Relaxed structures: Pnma NiSi(111) on P-6m2 WC(10-10)

2 cells of NiSi(111) on 9 of WC(10-10), with [01-1] along [1-21-6]; the film is strained by −0.1% and −2.4% in the plane and +1.0% along its normal. The learned potential PET-MAD placed the film on the substrate, for up to three pairs of terminations. DFT then relaxed up to 6 Å on each side of the interface, with the rest of the substrate held and the rest of the film rigid, and the same atoms of each slab alone.

The interface (45 C, 40 Ni, 40 Si and 45 W atoms), relaxed in r2SCAN+rVV10:
170
Lattice="-5.6658 2.9049 0 -2.8329 -11.6196 0 0 0 38.4" pbc="T T F"
W -5.668 -8.715 7.425
W -2.835 -8.715 7.425
W -5.668 -5.81 7.425
W -2.835 -5.81 7.425
W -5.668 -2.905 7.425
W -2.835 -2.905 7.425
W -5.668 0 7.425
W -2.835 0 7.425
W -0.002 0 7.425
C -4.253 -10.168 8.151
C -7.086 -7.263 8.151
C -4.253 -7.263 8.151
C -7.086 -4.358 8.151
C -4.253 -4.358 8.151
C -1.42 -4.358 8.151
C -4.253 -1.453 8.151
C -1.42 -1.453 8.151
C -4.253 1.452 8.151
W -2.834 -10.167 9.856
W -5.667 -7.262 9.856
W -2.834 -7.262 9.856
W -5.667 -4.357 9.856
W -2.834 -4.357 9.856
W -5.667 -1.452 9.856
W -2.834 -1.452 9.856
W -5.667 1.453 9.856
W -2.834 1.453 9.856
C -7.087 -8.715 10.712
C -4.254 -8.715 10.712
C -7.087 -5.81 10.712
C -4.254 -5.81 10.712
C -1.421 -5.81 10.712
C -4.254 -2.905 10.712
C -1.421 -2.905 10.712
C -4.254 0 10.712
C -1.421 0 10.712
W -5.666 -8.715 12.386
W -2.833 -8.715 12.386
W -5.666 -5.81 12.386
W -2.833 -5.81 12.386
W -5.666 -2.905 12.386
W -2.833 -2.905 12.386
W -5.666 0 12.386
W -2.833 0 12.386
W 0 0 12.386
C -4.249 -10.167 13.224
C -7.082 -7.262 13.224
C -4.249 -7.262 13.224
C -7.082 -4.357 13.224
C -4.249 -4.357 13.224
C -1.416 -4.357 13.224
C -4.249 -1.453 13.224
C -1.416 -1.453 13.224
C -4.249 1.453 13.224
W -2.834 -10.167 14.899
W -5.667 -7.257 14.911
W -2.835 -7.254 14.902
W -5.668 -4.363 14.908
W -2.836 -4.362 14.905
W -5.667 -1.455 14.9
W -2.833 -1.451 14.899
W -5.666 1.446 14.9
W -2.836 1.449 14.9
C -7.096 -8.726 15.726
C -4.254 -8.711 15.725
C -7.068 -5.802 15.744
C -1.434 -5.814 15.739
C -4.255 -2.911 15.724
C -1.403 -2.903 15.728
C -1.407 -0.002 15.747
C -4.256 -5.809 15.788
C -4.258 -0.004 15.752
W -5.67 -8.733 17.381
W -2.841 -8.713 17.378
W -5.673 -2.894 17.392
W -2.829 -2.901 17.368
W -2.819 -0.027 17.426
W -5.656 2.894 17.431
W -5.671 -5.803 17.498
W -2.848 -5.816 17.466
W -5.681 -0.009 17.459
C -7.076 -7.28 18.034
C -4.211 -10.137 18.129
C -1.43 -4.354 18.102
C -4.265 -1.484 18.05
C -7.101 -4.339 18.211
C -1.448 -1.431 18.168
C -4.258 -7.303 18.253
C -4.241 -4.31 18.268
C -4.235 1.398 18.259
Ni -4.5 -8.921 19.625
Ni -8.035 -7.133 19.602
Ni -4.039 -2.663 19.564
Ni -6.284 -1.68 19.792
Si -3.3 1.098 19.899
Si -1.639 -6.656 19.999
Ni -2.161 -0.988 19.981
Ni -4.005 -6.737 20.343
Si -4.367 -4.623 20.308
Ni -5.583 0.602 20.474
Si -6.164 -7.841 20.647
Si -2.087 -3.183 20.658
Si -0.144 -0.159 20.692
Ni -6.333 -5.625 20.906
Si -4.366 -1.2 21.087
Si -2.919 -8.587 21.182
Ni -4.491 -10.486 21.672
Ni -5.717 -3.247 21.655
Ni -2.549 -5.163 21.797
Ni -4.068 2.064 22.021
Si -4.022 -6.877 22.683
Si -5.487 0.313 22.748
Ni -6.289 -7.17 22.977
Ni -2.064 -2.842 23.006
Si -2.342 -0.589 22.99
Si -6.526 -4.9 23.07
Si -4.068 -3.969 23.107
Si -2.75 -11.158 23.163
Ni -4.385 -1.702 23.303
Ni -2.99 -8.932 23.378
Si -5.258 -9.172 23.517
Si -6.654 -1.962 23.458
Ni -2.389 -6.584 24.248
Ni -3.821 0.663 24.262
Ni -4.826 -5.631 24.515
Ni -0.596 -1.266 24.513
Si -6.226 -7.43 25.24
Si -1.976 -3.073 25.24
Ni -2.828 -10.542 25.465
Ni -4.244 -3.28 25.465
Si -3.08 -8.325 25.606
Si -4.497 -1.063 25.606
Si -6.346 -4.389 25.68
Si -2.097 -0.032 25.68
Ni -5.184 -9.434 25.822
Ni -6.6 -2.171 25.822
Si -3.201 -5.283 26.046
Si -4.618 1.979 26.046
Ni -4.589 -7.069 26.762
Ni -6.005 0.193 26.762
Ni -7.021 -6.108 27.012
Ni -2.772 -1.751 27.012
Si -2.768 -10.772 27.758
Si -4.184 -3.51 27.758
Ni -6.44 -3.719 27.924
Ni -2.19 0.638 27.924
Si -5.289 -8.764 28.13
Si -6.706 -1.502 28.13
Si -2.846 -7.769 28.22
Si -4.263 -0.507 28.22
Ni -3.137 -5.53 28.321
Ni -4.554 1.732 28.321
Si -5.411 -5.715 28.54
Si -1.162 -1.358 28.54
Ni -6.82 -7.526 29.266
Ni -2.571 -3.168 29.266
Ni -3.589 -9.475 29.587
Ni -5.006 -2.213 29.587
Si -6.397 -3.897 30.293
Si -2.148 0.46 30.293
Ni -3.013 -7.163 30.458
Ni -4.43 0.1 30.458
Ni -5.221 -5.917 30.749
Si -3.095 -4.952 30.698
Ni -0.971 -1.559 30.749
Si -4.512 2.311 30.698
Si -5.124 -8.219 30.752
Si -6.54 -0.957 30.752
Si -7.452 -6.066 30.969
Si -3.203 -1.709 30.969

The strained slab of Pnma NiSi(111) alone (40 Ni and 40 Si atoms), relaxed in r2SCAN+rVV10:
80
Lattice="-5.6658 2.9049 0 -2.8329 -11.6196 0 0 0 25.6" pbc="T T F"
Ni -2.499 -9.917 7.054
Ni -3.912 -2.655 7.053
Ni -4.9 -9.215 7.424
Ni -6.313 -1.955 7.421
Si -1.987 -6.611 7.753
Si -3.401 0.648 7.753
Si -6.353 -7.729 8.093
Si -4.497 -4.486 8.088
Si -2.101 -3.376 8.092
Si -0.247 -0.13 8.088
Ni -4.264 -6.72 8.172
Ni -5.679 0.54 8.171
Ni -6.516 -5.534 8.472
Ni -2.264 -1.179 8.473
Si -3.141 -8.639 8.696
Si -4.556 -1.379 8.697
Ni -4.531 -10.518 9.421
Ni -5.949 -3.255 9.422
Ni -6.919 -9.493 9.524
Ni -2.671 -5.136 9.527
Si -4.058 -6.919 10.376
Si -5.474 0.344 10.376
Ni -6.327 -7.183 10.542
Ni -2.077 -2.826 10.542
Si -2.755 -11.198 10.747
Si -6.612 -4.965 10.717
Si -4.173 -3.935 10.747
Si -2.363 -0.607 10.717
Ni -3.037 -8.971 10.951
Ni -4.454 -1.708 10.951
Si -5.317 -9.161 11.134
Si -6.734 -1.899 11.134
Ni -2.432 -6.587 11.883
Ni -3.848 0.675 11.883
Ni -4.864 -5.626 12.15
Ni -0.614 -1.269 12.15
Si -6.252 -7.417 12.857
Si -2.003 -3.059 12.857
Ni -2.855 -10.529 13.082
Ni -4.271 -3.267 13.082
Si -3.107 -8.312 13.223
Si -4.524 -1.049 13.223
Si -6.373 -4.375 13.297
Si -2.124 -0.018 13.297
Ni -5.21 -9.42 13.439
Ni -6.627 -2.158 13.439
Si -3.228 -5.27 13.664
Si -4.644 1.993 13.664
Ni -4.616 -7.055 14.379
Ni -6.032 0.207 14.379
Ni -7.048 -6.094 14.629
Ni -2.798 -1.737 14.629
Si -2.795 -10.759 15.375
Si -4.211 -3.497 15.375
Ni -6.467 -3.706 15.541
Ni -2.217 0.652 15.541
Si -5.316 -8.751 15.747
Si -6.732 -1.489 15.747
Si -2.873 -7.756 15.837
Si -4.29 -0.493 15.837
Ni -3.164 -5.516 15.938
Ni -4.581 1.746 15.938
Si -5.438 -5.702 16.157
Si -1.189 -1.344 16.157
Ni -6.847 -7.512 16.883
Ni -2.598 -3.155 16.883
Ni -3.616 -9.462 17.205
Ni -5.032 -2.199 17.205
Si -6.424 -3.884 17.91
Si -2.175 0.474 17.91
Ni -3.04 -7.149 18.075
Ni -4.457 0.113 18.075
Si -3.122 -4.938 18.315
Si -4.539 2.324 18.315
Si -5.151 -8.206 18.369
Ni -5.248 -5.903 18.366
Ni -0.998 -1.546 18.366
Si -6.567 -0.943 18.369
Si -7.479 -6.053 18.586
Si -3.229 -1.695 18.586

The interface (45 C, 40 Ni, 40 Si and 45 W atoms), relaxed in r2SCAN+rVV10:
170
Lattice="-5.6658 2.9049 0 -2.8329 -11.6196 0 0 0 38.4" pbc="T T F"
W -5.668 -8.715 7.42
W -2.835 -8.715 7.42
W -5.668 -5.81 7.42
W -2.835 -5.81 7.42
W -5.668 -2.905 7.42
W -2.835 -2.905 7.42
W -5.668 0 7.42
W -2.835 0 7.42
W -0.002 0 7.42
C -4.253 -10.168 8.146
C -7.086 -7.263 8.146
C -4.253 -7.263 8.146
C -7.086 -4.358 8.146
C -4.253 -4.358 8.146
C -1.42 -4.358 8.146
C -4.253 -1.453 8.146
C -1.42 -1.453 8.146
C -4.253 1.452 8.146
W -2.834 -10.167 9.851
W -5.667 -7.262 9.851
W -2.834 -7.262 9.851
W -5.667 -4.357 9.851
W -2.834 -4.357 9.851
W -5.667 -1.452 9.851
W -2.834 -1.452 9.851
W -5.667 1.453 9.851
W -2.834 1.453 9.851
C -7.087 -8.715 10.707
C -4.254 -8.715 10.707
C -7.087 -5.81 10.707
C -4.254 -5.81 10.707
C -1.421 -5.81 10.707
C -4.254 -2.905 10.707
C -1.421 -2.905 10.707
C -4.254 0 10.707
C -1.421 0 10.707
W -5.666 -8.715 12.381
W -2.833 -8.715 12.381
W -5.666 -5.81 12.381
W -2.833 -5.81 12.381
W -5.666 -2.905 12.381
W -2.833 -2.905 12.381
W -5.666 0 12.381
W -2.833 0 12.381
W 0 0 12.381
C -4.249 -10.167 13.219
C -7.082 -7.262 13.219
C -4.249 -7.262 13.219
C -7.082 -4.357 13.219
C -4.249 -4.357 13.219
C -1.416 -4.357 13.219
C -4.249 -1.453 13.219
C -1.416 -1.453 13.219
C -4.249 1.453 13.219
W -2.829 -10.17 14.912
W -5.665 -7.261 14.905
W -2.83 -7.266 14.9
W -5.665 -4.37 14.888
W -2.832 -4.36 14.891
W -5.666 -1.451 14.877
W -2.829 -1.45 14.893
W -5.665 1.46 14.897
W -2.832 1.452 14.899
C -4.244 -8.714 15.716
C -7.079 -2.909 15.706
C -4.25 -2.909 15.702
C -1.417 -2.899 15.726
C -4.251 0.002 15.728
C -1.41 -0.003 15.749
C -7.101 -8.716 15.751
C -7.062 -5.819 15.759
C -4.252 -5.812 15.75
W -5.656 -2.891 17.338
W -5.661 -8.716 17.368
W -2.83 -8.716 17.407
W -2.832 -5.826 17.411
W -2.838 -2.918 17.402
W -5.649 -0.001 17.389
W -2.821 -0.04 17.419
W -5.672 -5.799 17.471
W -5.663 2.871 17.481
C -4.265 -10.114 18.109
C -1.397 -4.355 18.074
C -4.31 -1.465 18.107
C -4.233 -7.273 18.166
C -7.043 -4.327 18.164
C -4.225 -4.33 18.158
C -1.472 -1.479 18.241
C -4.209 1.405 18.242
C -7.105 -7.332 18.35
Ni -5.755 -1.427 19.534
Ni -4.294 -8.66 19.568
Si -2.916 1.282 19.72
Si -7.075 -3.312 19.801
Si -5.94 -7.193 19.939
Si -1.719 -2.843 19.934
Si -3.904 -3.985 19.993
Si -8.149 -8.183 20.112
Ni -3.694 -6.288 20.099
Ni -1.742 -0.618 20.078
Ni -5.163 1.095 20.076
Ni -5.921 -5.117 20.553
Si -3.918 -0.995 20.677
Si -2.495 -8.305 20.815
Ni -3.973 -10.082 21.439
Ni -6.35 -8.937 21.445
Ni -2.066 -4.658 21.429
Ni -5.29 -2.842 21.405
Si -3.509 -6.453 22.346
Si -4.913 0.808 22.309
Ni -1.535 -2.353 22.52
Ni -5.799 -6.69 22.611
Si -1.798 -0.161 22.687
Si -7.865 -7.826 22.792
Si -6.034 -4.475 22.764
Si -3.559 -3.49 22.777
Ni -2.493 -8.498 23.046
Ni -3.891 -1.246 22.954
Si -4.772 -8.676 23.124
Si -6.16 -1.437 23.09
Ni -3.291 1.143 23.84
Ni -1.874 -6.102 23.867
Ni -5.729 2.077 24.138
Ni -4.3 -5.169 24.153
Si -5.705 -6.951 24.86
Si -1.455 -2.594 24.86
Ni -7.973 -7.158 25.085
Ni -3.723 -2.801 25.085
Si -2.559 -7.846 25.227
Si -3.976 -0.584 25.227
Si -5.825 -3.91 25.301
Si -1.576 0.448 25.301
Ni -4.662 -8.955 25.443
Ni -6.079 -1.692 25.443
Si -6.929 -9.161 25.667
Si -2.68 -4.804 25.667
Ni -4.071 -6.578 26.362
Ni -5.487 0.684 26.362
Ni -6.497 -5.625 26.636
Ni -2.248 -1.268 26.636
Si -7.883 -7.406 27.372
Si -3.634 -3.048 27.372
Ni -4.491 -10.512 27.573
Ni -5.907 -3.25 27.573
Si -4.754 -8.287 27.738
Si -6.17 -1.025 27.738
Si -2.329 -7.254 27.781
Si -3.745 0.009 27.781
Ni -6.852 -9.393 27.97
Ni -2.603 -5.036 27.97
Si -4.877 -5.254 28.147
Si -0.628 -0.897 28.147
Ni -6.247 -7.04 28.896
Ni -1.997 -2.683 28.896
Ni -2.989 -8.945 29.098
Ni -4.405 -1.683 29.098
Si -4.362 -10.703 29.929
Si -5.778 -3.441 29.929
Ni -2.365 -6.691 30.042
Ni -3.781 0.572 30.042
Si -4.472 -7.703 30.324
Ni -4.561 -5.428 30.336
Ni -0.311 -1.07 30.336
Si -5.888 -0.44 30.324
Si -6.564 -8.884 30.45
Si -2.315 -4.527 30.45
Si -6.838 -5.602 30.67
Si -2.589 -1.245 30.67
Ni -8.08 -7.425 30.986
Ni -3.831 -3.067 30.986

The strained slab of Pnma NiSi(111) alone (40 Ni and 40 Si atoms), relaxed in r2SCAN+rVV10:
80
Lattice="-5.6658 2.9049 0 -2.8329 -11.6196 0 0 0 25.6" pbc="T T F"
Ni -4.55 -8.676 7.041
Ni -5.967 -1.413 7.041
Si -1.537 -6.152 7.328
Si -2.953 1.11 7.328
Si -6.024 -7.188 7.64
Si -1.775 -2.83 7.64
Si -8.153 -8.385 7.707
Ni -3.809 -6.297 7.729
Si -3.904 -4.027 7.707
Ni -5.225 0.966 7.729
Ni -6.001 -5.028 8.013
Ni -1.751 -0.67 8.013
Si -2.594 -8.277 8.091
Si -4.01 -1.014 8.091
Ni -3.956 -10.043 8.94
Ni -5.372 -2.78 8.94
Ni -6.367 -9.05 9.123
Ni -2.117 -4.692 9.123
Si -3.492 -6.483 9.908
Si -4.909 0.779 9.908
Ni -5.764 -6.705 10.089
Ni -1.515 -2.347 10.089
Si -7.861 -7.817 10.307
Si -6.044 -4.482 10.258
Si -3.611 -3.459 10.307
Si -1.795 -0.124 10.258
Ni -2.465 -8.494 10.463
Ni -3.881 -1.232 10.463
Si -4.739 -8.691 10.678
Si -6.156 -1.429 10.678
Ni -1.873 -6.125 11.427
Ni -3.29 1.137 11.427
Ni -4.299 -5.163 11.687
Ni -5.716 2.1 11.687
Si -5.689 -6.959 12.398
Si -1.44 -2.602 12.398
Ni -7.957 -7.166 12.623
Ni -3.708 -2.809 12.623
Si -2.544 -7.854 12.765
Si -5.81 -3.918 12.839
Si -3.96 -0.592 12.765
Si -1.56 0.44 12.839
Ni -4.647 -8.963 12.981
Ni -6.064 -1.7 12.981
Si -6.914 -9.169 13.205
Si -2.665 -4.812 13.205
Ni -4.056 -6.586 13.9
Ni -5.472 0.676 13.9
Ni -6.482 -5.633 14.174
Ni -2.233 -1.275 14.174
Si -7.868 -7.414 14.91
Si -3.619 -3.056 14.91
Ni -4.476 -10.52 15.111
Ni -5.892 -3.258 15.111
Si -4.739 -8.295 15.276
Si -2.314 -7.262 15.319
Si -6.155 -1.033 15.276
Si -3.73 0.001 15.319
Ni -6.837 -9.401 15.508
Ni -2.587 -5.044 15.508
Si -4.862 -5.262 15.685
Si -0.612 -0.905 15.685
Ni -6.232 -7.048 16.434
Ni -1.982 -2.691 16.434
Ni -2.973 -8.953 16.636
Ni -4.39 -1.691 16.636
Si -4.347 -10.711 17.468
Si -5.763 -3.449 17.468
Ni -2.349 -6.698 17.58
Ni -3.766 0.564 17.58
Si -4.456 -7.71 17.862
Ni -4.545 -5.436 17.875
Ni -0.296 -1.078 17.875
Si -5.873 -0.448 17.862
Si -6.549 -8.892 17.988
Si -2.3 -4.535 17.988
Si -6.823 -5.61 18.208
Si -2.574 -1.253 18.208
Ni -8.065 -7.433 18.524
Ni -3.816 -3.075 18.524

The interface (45 C, 40 Ni, 40 Si and 45 W atoms), relaxed in r2SCAN+rVV10:
170
Lattice="-5.6658 2.9049 0 -2.8329 -11.6196 0 0 0 38.4" pbc="T T F"
W -5.668 -8.715 7.355
W -2.835 -8.715 7.355
W -5.668 -5.81 7.355
W -2.835 -5.81 7.355
W -5.668 -2.905 7.355
W -2.835 -2.905 7.355
W -5.668 0 7.355
W -2.835 0 7.355
W -0.002 0 7.355
C -4.253 -10.168 8.082
C -7.086 -7.263 8.082
C -4.253 -7.263 8.082
C -7.086 -4.358 8.082
C -4.253 -4.358 8.082
C -1.42 -4.358 8.082
C -4.253 -1.453 8.082
C -1.42 -1.453 8.082
C -4.253 1.452 8.082
W -2.834 -10.167 9.786
W -5.667 -7.262 9.786
W -2.834 -7.262 9.786
W -5.667 -4.357 9.786
W -2.834 -4.357 9.786
W -5.667 -1.452 9.786
W -2.834 -1.452 9.786
W -5.667 1.453 9.786
W -2.834 1.453 9.786
C -7.087 -8.715 10.642
C -4.254 -8.715 10.642
C -7.087 -5.81 10.642
C -4.254 -5.81 10.642
C -1.421 -5.81 10.642
C -4.254 -2.905 10.642
C -1.421 -2.905 10.642
C -4.254 0 10.642
C -1.421 0 10.642
W -5.666 -8.715 12.316
W -2.833 -8.715 12.316
W -5.666 -5.81 12.316
W -2.833 -5.81 12.316
W -5.666 -2.905 12.316
W -2.833 -2.905 12.316
W -5.666 0 12.316
W -2.833 0 12.316
W 0 0 12.316
C -4.249 -10.167 13.155
C -7.082 -7.262 13.155
C -4.249 -7.262 13.155
C -7.082 -4.357 13.155
C -4.249 -4.357 13.155
C -1.416 -4.357 13.155
C -4.249 -1.453 13.155
C -1.416 -1.453 13.155
C -4.249 1.453 13.155
W -2.832 -10.171 14.83
W -5.664 -7.266 14.822
W -2.828 -7.265 14.824
W -5.662 -4.36 14.83
W -2.83 -4.357 14.826
W -5.664 -1.451 14.836
W -2.835 -1.448 14.835
W -5.665 1.448 14.836
W -2.836 1.447 14.832
C -7.073 -8.715 15.656
C -4.25 -8.716 15.65
C -7.073 -5.812 15.676
C -4.249 -5.814 15.655
C -7.078 -2.909 15.657
C -4.256 -2.897 15.67
C -1.41 -2.9 15.661
C -4.249 -0.001 15.697
C -1.424 -0.005 15.672
W -5.653 -8.701 17.302
W -2.844 -8.73 17.339
W -2.808 -5.856 17.319
W -5.638 -5.809 17.335
W -2.82 -2.891 17.314
W -0.011 -0.004 17.316
W -5.662 -2.93 17.353
W -5.68 0.01 17.378
W -2.848 0.023 17.379
C -4.223 -10.171 18.095
C -4.262 -7.248 18.1
C -4.198 -4.363 18.082
C -1.45 -4.356 18.057
C -7.061 -7.266 18.151
C -7.12 -4.378 18.181
C -1.411 -1.46 18.223
C -4.21 1.462 18.181
C -4.295 -1.497 18.264
Si -2.807 -4.282 19.506
Si -7.19 -8.599 19.579
Si -7.226 -5.818 19.7
Ni -5.299 -4.514 19.728
Si -2.981 -1.434 19.692
Ni -1.056 -0.158 19.748
Si -5.433 -2.164 19.83
Si -3.966 -9.459 19.858
Si -4.289 -6.702 19.923
Ni -1.965 -6.388 20.023
Si -5.734 0.618 20.034
Ni -3.428 0.931 20.032
Ni -5.475 -8.347 21.055
Ni -1.229 -3.982 21.115
Ni -3.655 -3.001 21.223
Ni -7.94 -7.355 21.298
Si -5.059 -4.809 21.946
Si -0.808 -0.467 21.972
Ni -3.085 -0.67 22.126
Ni -7.337 -5.04 22.162
Si -1.915 -5.741 22.329
Si -3.335 1.545 22.335
Si -5.162 -1.791 22.448
Si -3.776 -9.04 22.474
Ni -4 -6.791 22.489
Ni -5.408 0.467 22.516
Si -6.258 -7.008 22.779
Si -2.023 -2.633 22.791
Ni -7.689 -8.816 23.504
Ni -3.431 -4.46 23.472
Ni -5.871 -3.523 23.778
Ni -1.634 0.834 23.791
Si -7.269 -5.29 24.46
Si -3.024 -0.933 24.45
Ni -3.868 -8.397 24.708
Ni -5.284 -1.135 24.708
Si -4.12 -6.18 24.849
Si -5.537 1.082 24.849
Si -5.97 -9.506 24.923
Si -1.72 -5.149 24.923
Ni -6.224 -7.289 25.065
Ni -1.974 -2.931 25.065
Si -2.825 -10.4 25.29
Si -4.241 -3.138 25.29
Ni -5.633 -4.915 25.988
Ni -1.383 -0.558 25.988
Ni -2.4 -6.866 26.266
Ni -3.816 0.397 26.266
Si -3.773 -8.645 26.997
Si -5.189 -1.382 26.997
Ni -6.049 -8.844 27.19
Ni -1.8 -4.487 27.19
Si -6.324 -6.611 27.378
Si -3.889 -5.582 27.418
Si -2.075 -2.254 27.378
Si -5.306 1.68 27.418
Ni -2.746 -10.626 27.583
Ni -4.162 -3.364 27.583
Si -6.431 -3.621 27.766
Si -2.182 0.736 27.766
Ni -2.163 -8.301 28.576
Ni -3.579 -1.039 28.576
Ni -4.558 -7.283 28.703
Ni -5.975 -0.021 28.703
Si -5.956 -9.148 29.454
Si -1.706 -4.79 29.454
Ni -3.99 -4.998 29.665
Ni -5.406 2.265 29.665
Si -2.746 -10.054 30.001
Si -6.024 -6.052 30.009
Ni -6.251 -3.813 29.985
Si -4.163 -2.792 30.001
Si -1.775 -1.695 30.009
Ni -2.002 0.545 29.985
Si -2.865 -6.863 30.352
Si -4.281 0.399 30.352
Ni -4.199 -8.6 30.738
Ni -5.615 -1.337 30.738
Ni -6.616 -7.855 31.09
Ni -2.367 -3.497 31.09

The strained slab of Pnma NiSi(111) alone (40 Ni and 40 Si atoms), relaxed in r2SCAN+rVV10:
80
Lattice="-5.6658 2.9049 0 -2.8329 -11.6196 0 0 0 25.6" pbc="T T F"
Si -7.265 -8.858 6.992
Si -3.016 -4.501 6.992
Si -3.913 -9.582 7.237
Si -5.329 -2.32 7.237
Si -7.328 -5.58 7.311
Ni -5.246 -4.602 7.269
Si -3.079 -1.223 7.311
Ni -0.997 -0.245 7.269
Ni -1.781 -6.279 7.55
Ni -3.197 0.983 7.55
Si -4.084 -6.628 7.672
Si -5.501 0.634 7.672
Ni -5.45 -8.329 8.393
Ni -1.201 -3.971 8.393
Ni -7.877 -7.371 8.709
Ni -3.628 -3.014 8.709
Si -5.027 -4.833 9.457
Si -0.778 -0.476 9.457
Ni -7.305 -5.018 9.681
Ni -3.056 -0.66 9.681
Si -1.93 -5.686 9.769
Si -3.346 1.577 9.769
Si -3.738 -9.051 9.856
Si -5.155 -1.789 9.856
Ni -4.003 -6.832 10.053
Ni -5.419 0.43 10.053
Si -6.261 -7.036 10.226
Si -2.012 -2.678 10.226
Ni -7.666 -8.801 10.988
Ni -3.417 -4.444 10.988
Ni -4.432 -10.743 11.232
Ni -5.849 -3.481 11.232
Si -7.234 -5.285 11.946
Si -2.985 -0.928 11.946
Ni -3.839 -8.392 12.185
Ni -5.255 -1.13 12.185
Si -4.091 -6.175 12.326
Si -5.507 1.088 12.326
Si -5.94 -9.501 12.4
Si -1.691 -5.143 12.4
Ni -6.194 -7.283 12.542
Ni -1.945 -2.926 12.542
Si -2.796 -10.395 12.767
Si -4.212 -3.133 12.767
Ni -5.603 -4.91 13.465
Ni -1.354 -0.552 13.465
Ni -2.37 -6.86 13.743
Ni -3.787 0.402 13.743
Si -3.743 -8.639 14.473
Si -5.16 -1.377 14.473
Ni -6.02 -8.839 14.667
Ni -1.77 -4.481 14.667
Si -6.295 -6.606 14.855
Si -3.86 -5.577 14.895
Si -2.046 -2.248 14.855
Si -5.277 1.686 14.895
Ni -2.717 -10.621 15.06
Ni -4.133 -3.358 15.06
Si -6.402 -3.616 15.243
Si -2.152 0.742 15.243
Ni -2.133 -8.296 16.053
Ni -3.55 -1.034 16.053
Ni -4.529 -7.278 16.18
Ni -5.945 -0.015 16.18
Si -5.926 -9.142 16.931
Si -1.677 -4.785 16.931
Ni -3.96 -4.992 17.142
Ni -5.377 2.27 17.142
Si -2.717 -10.048 17.478
Si -5.995 -6.047 17.487
Ni -6.222 -3.808 17.462
Si -4.133 -2.786 17.478
Si -1.746 -1.689 17.487
Ni -1.973 0.55 17.462
Si -2.836 -6.858 17.829
Si -4.252 0.404 17.829
Ni -4.17 -8.595 18.215
Ni -5.586 -1.332 18.215
Ni -6.587 -7.85 18.567
Ni -2.338 -3.492 18.567
